Relaxed crystal structures

Cs2TlSbI6 (Fm-3m), relaxed in r2SCAN+rVV10:
{"group": "Fm-3m", "cell": {"a": 12.426}, "sites": [["Cs", "8c", 0.25, 0.25, 0.25], ["Tl", "4b", 0.5, 0.5, 0.5], ["Sb", "4a", 0, 0, 0], ["I", "24e", 0.2409, 0, 0]]}

Cs2TlSbI6 (I4/m), relaxed in r2SCAN+rVV10:
{"group": "I4/m", "cell": {"a": 8.637, "c": 12.692}, "sites": [["Cs", "4d", 0, 0.5, 0.25], ["Tl", "2b", 0, 0, 0.5], ["Sb", "2a", 0, 0, 0], ["I", "4e", 0, 0, 0.2384], ["I", "8h", 0.1761, 0.3, 0]]}

Rb2TlSbI6 (I4/m), relaxed in r2SCAN+rVV10:
{"group": "I4/m", "cell": {"a": 8.543, "c": 12.609}, "sites": [["Rb", "4d", 0, 0.5, 0.25], ["Tl", "2b", 0, 0, 0.5], ["Sb", "2a", 0, 0, 0], ["I", "4e", 0, 0, 0.2393], ["I", "8h", 0.1616, 0.3125, 0]]}

Cs2TlSbI6 (C2/m), relaxed in r2SCAN+rVV10:
{"group": "I2/m", "cell": {"a": 9.036, "b": 8.548, "c": 12.299, "beta": 87.22}, "sites": [["Cs", "4i", 0.5024, 0, 0.2553], ["Tl", "2c", 0.5, 0.5, 0], ["Sb", "2a", 0, 0, 0], ["I", "4i", 0.0771, 0, 0.2356], ["I", "8j", 0.233, 0.2462, 0.9539]]}

Rb2TlSbI6 (P-1), relaxed in r2SCAN+rVV10:
{"group": "P-1", "cell": {"a": 8.878, "b": 8.364, "c": 8.354, "alpha": 63.78, "beta": 60.14, "gamma": 91.09}, "sites": [["Rb", "2i", 0.235, 0.7649, 0.4981], ["Tl", "1e", 0.5, 0.5, 0], ["Sb", "1a", 0, 0, 0], ["I", "2i", 0.8275, 0.7901, 0.4802], ["I", "2i", 0.1913, 0.3399, 0.945], ["I", "2i", 0.3231, 0.8569, 0.9415]]}

SbI3 (R-3), relaxed in HSE06+D3:
{"group": "R-3", "cell": {"a": 7.286, "c": 20.183}, "sites": [["Sb", "6c", 0, 0, 0.1685], ["I", "18f", 0.3366, 0.3364, 0.0798]]}
